Relaxed structures: P63/mcm Nb5N6(0001) on P63/mmc LiO(0001)

2 cells of Nb5N6(0001) on 6 of LiO(0001), with [11-20] along [01-10]; the film is strained by +3.3% and +3.3% in the plane and −2.2% along its normal. The learned potential PET-MAD placed the film on the substrate, for up to three pairs of terminations. DFT then relaxed up to 6 Å on each side of the interface, with the rest of the substrate held and the rest of the film rigid, and the same atoms of each slab alone.

The interface (60 Li, 36 N, 30 Nb and 60 O atoms), relaxed in r2SCAN+rVV10:
186
Lattice="-4.6507 -2.6851 0 4.6507 -8.0552 0 0 0 48" pbc="T T F"
Li 3.07 -5.391 6.679
Li 1.52 -2.706 6.679
Li -0.031 -0.021 6.679
O -0.042 -8.979 7.254
O -1.592 -6.294 7.254
O -3.142 -3.609 7.254
O 1.618 -6.23 7.41
O 0.068 -3.545 7.41
O -1.482 -0.86 7.41
Li 1.644 -9.789 7.94
Li 0.094 -7.104 7.94
Li -1.456 -4.419 7.94
Li 3.018 -7.21 8.161
Li 1.468 -4.525 8.161
Li -0.083 -1.84 8.161
O -0.026 -8.964 8.78
O -1.576 -6.279 8.78
O -3.126 -3.594 8.78
O 1.567 -6.256 8.935
O 0.017 -3.571 8.935
O -1.533 -0.886 8.935
Li -1.541 -8.051 9.953
Li 1.537 -8.062 9.969
Li -3.091 -5.366 9.953
Li -0.013 -5.377 9.969
Li -4.641 -2.681 9.953
Li -1.563 -2.692 9.969
O 0 -7.16 11.074
O 3.1 -7.16 11.074
O -1.55 -4.475 11.074
O 1.55 -4.475 11.074
O -3.1 -1.79 11.074
O 0 -1.79 11.074
Li 0 -8.95 11.843
Li -1.55 -6.265 11.843
Li 1.55 -6.265 11.843
Li -3.1 -3.58 11.843
Li 0 -3.58 11.843
Li -1.55 -0.895 11.843
O 0 -7.16 12.613
O 3.1 -7.16 12.613
O -1.55 -4.475 12.613
O 1.55 -4.475 12.613
O -3.1 -1.79 12.613
O 0 -1.79 12.613
Li 1.55 -8.055 13.734
Li 0 -5.37 13.734
Li 3.1 -5.37 13.734
Li -1.55 -2.685 13.734
Li 1.55 -2.685 13.734
Li 0 0 13.734
O 0 -8.95 14.855
O -1.55 -6.265 14.855
O 1.55 -6.265 14.855
O -3.1 -3.58 14.855
O 0 -3.58 14.855
O -1.55 -0.895 14.855
Li 0 -7.16 15.625
Li 3.1 -7.16 15.625
Li -1.55 -4.475 15.625
Li 1.55 -4.475 15.625
Li -3.1 -1.79 15.625
Li 0 -1.79 15.625
O 0 -8.95 16.394
O -1.55 -6.265 16.394
O 1.55 -6.265 16.394
O -3.1 -3.58 16.394
O 0 -3.58 16.394
O -1.55 -0.895 16.394
Li 1.55 -8.055 17.515
Li 0 -5.37 17.515
Li 3.1 -5.37 17.515
Li -1.55 -2.685 17.515
Li 1.55 -2.685 17.515
Li 0 0 17.515
O 0 -7.16 18.636
O 3.1 -7.16 18.636
O -1.55 -4.475 18.636
O 1.55 -4.475 18.636
O -3.1 -1.79 18.636
O 0 -1.79 18.636
Li 0 -8.95 19.406
Li -1.55 -6.265 19.406
Li 1.55 -6.265 19.406
Li -3.1 -3.58 19.406
Li 0 -3.58 19.406
Li -1.55 -0.895 19.406
O 1.581 -9.826 20.145
O -1.511 -4.456 20.142
O 3.096 -7.187 20.162
O 0.059 -7.127 20.151
O 1.529 -4.461 20.162
O -0.013 -1.803 20.163
Li 1.495 -8.131 21.102
Li -0.065 -5.364 21.103
Li -1.724 -2.786 21.147
Li -2.735 -5.104 21.541
Li 0.359 -10.482 21.6
Li -0.815 -7.636 21.892
O -1.105 -5.831 22.539
O -2.927 -3.462 22.471
O 0.539 -8.769 22.571
Li -2.804 -1.904 23.408
Li -1.54 -4.12 23.456
Li -2.315 -6.611 23.662
Li 1.513 -7.697 23.759
O 2.127 -5.832 23.941
Li 0.165 -5.499 23.904
O 0.363 -3.504 23.924
O 3.28 -8.598 23.964
Li 0.477 -1.405 24.048
Li -0.667 -9.284 24.113
O -2.616 -2.85 25.246
O 0.614 -8.392 25.348
O -1.291 -5.835 25.34
O 1.708 -5.517 25.322
O 0.502 -3.048 25.332
O 3.465 -8.412 25.423
Li -1.132 -3.794 26.141
Nb 1.875 -9.381 26.219
Li 0.397 -6.711 26.237
Nb 2.067 -3.836 26.44
N 0.529 -10.096 27.817
N 1.981 -7.59 27.827
N -1.218 -7.45 27.776
N -2.641 -4.922 27.776
N 0.484 -4.76 27.792
N -1.238 -2.143 27.817
Nb 3.578 -8.409 28.931
Nb 0.394 -8.342 28.973
Nb 1.922 -5.784 28.964
Nb -1.06 -5.72 29.008
Nb -2.729 -3.085 28.973
Nb 0.364 -2.97 28.968
N 0.408 -10.17 30.329
N -1.169 -7.518 30.323
N 1.983 -7.523 30.335
N -2.671 -4.842 30.328
N 0.423 -4.794 30.336
N -1.166 -2.144 30.334
Nb 1.959 -9.289 31.43
Nb 3.514 -6.618 31.434
Nb 1.954 -3.929 31.427
Nb -1.146 -3.915 31.452
N 0.408 -8.46 32.764
N 3.452 -8.374 32.763
N -1.199 -5.689 32.763
N 2.029 -5.683 32.765
N 0.408 -3.09 32.764
N -2.622 -2.998 32.765
Nb 0.416 -10.243 34.072
Nb -1.101 -7.479 34.073
Nb 1.925 -7.476 34.069
Nb 0.416 -4.873 34.072
Nb -2.726 -4.791 34.069
Nb -1.101 -2.109 34.073
N 0.41 -8.457 35.378
N 3.451 -8.374 35.377
N -1.199 -5.689 35.377
N 2.027 -5.683 35.377
N 0.41 -3.087 35.378
N -2.624 -2.998 35.377
Nb 1.957 -9.296 36.608
Nb 3.517 -6.614 36.622
Nb -1.134 -3.929 36.622
Nb 1.957 -3.926 36.608
N 0.432 -10.137 37.857
N 2.004 -7.553 37.858
N -1.199 -7.524 37.858
N -2.646 -4.868 37.858
N 0.432 -4.767 37.857
N -1.198 -2.154 37.858
Nb 0.353 -8.354 39.148
Nb 3.592 -8.375 39.149
Nb -1.059 -5.69 39.149
Nb 0.353 -2.984 39.148
Nb 1.954 -5.798 39.151
Nb -2.696 -3.113 39.151
N 0.47 -10.147 40.471
N 1.98 -7.584 40.475
N -1.205 -7.481 40.471
N -2.671 -4.899 40.475
N 0.47 -4.777 40.471
N -1.205 -2.111 40.471
Nb 1.963 -9.301 41.31
Nb 1.963 -3.931 41.31

The strained slab of P63/mcm Nb5N6(0001) alone (36 N and 30 Nb atoms), relaxed in r2SCAN+rVV10:
66
Lattice="-4.6507 -2.6851 0 4.6507 -8.0552 0 0 0 28" pbc="T T F"
Nb 1.909 -9.325 6.727
Nb 1.909 -3.955 6.727
N 0.419 -10.164 7.604
N 1.929 -7.612 7.603
N -1.267 -7.51 7.603
N -2.722 -4.927 7.603
N 0.419 -4.794 7.604
N -1.267 -2.14 7.603
Nb 0.292 -8.363 8.918
Nb 3.545 -8.403 8.92
Nb 1.885 -5.829 8.92
Nb -1.105 -5.718 8.92
Nb -2.765 -3.144 8.92
Nb 0.292 -2.993 8.918
N 0.378 -10.165 10.216
N 1.945 -7.579 10.219
N -1.254 -7.548 10.219
N -2.706 -4.894 10.219
N 0.378 -4.795 10.216
N -1.254 -2.178 10.219
Nb 1.903 -9.325 11.385
Nb 1.903 -3.955 11.385
Nb 3.469 -6.645 11.51
Nb -1.182 -3.96 11.51
N 0.354 -8.488 12.693
N 3.397 -8.402 12.692
N -1.253 -5.716 12.692
N 1.974 -5.711 12.693
N 0.354 -3.118 12.693
N -2.676 -3.026 12.693
Nb 0.361 -10.271 14.001
Nb -1.155 -7.507 14.001
Nb 1.871 -7.504 13.998
Nb 0.361 -4.901 14.001
Nb -2.78 -4.819 13.998
Nb -1.155 -2.137 14.001
N 0.356 -8.485 15.306
N 3.397 -8.402 15.305
N -1.254 -5.717 15.305
N 1.973 -5.711 15.306
N 0.356 -3.115 15.306
N -2.678 -3.026 15.306
Nb 1.902 -9.324 16.537
Nb 1.902 -3.954 16.537
Nb 3.462 -6.642 16.55
Nb -1.188 -3.957 16.55
N 0.377 -10.165 17.786
N -1.253 -7.552 17.786
N 1.95 -7.581 17.787
N -2.701 -4.896 17.787
N 0.377 -4.795 17.786
N -1.253 -2.182 17.786
Nb 0.298 -8.382 19.077
Nb 3.538 -8.403 19.078
Nb 1.9 -5.826 19.079
Nb -1.113 -5.718 19.078
Nb -2.751 -3.141 19.079
Nb 0.298 -3.012 19.077
N 0.416 -10.175 20.399
N 1.925 -7.612 20.404
N -1.26 -7.509 20.399
N -2.725 -4.927 20.404
N 0.416 -4.804 20.399
N -1.26 -2.139 20.399
Nb 1.909 -9.329 21.238
Nb 1.909 -3.959 21.238
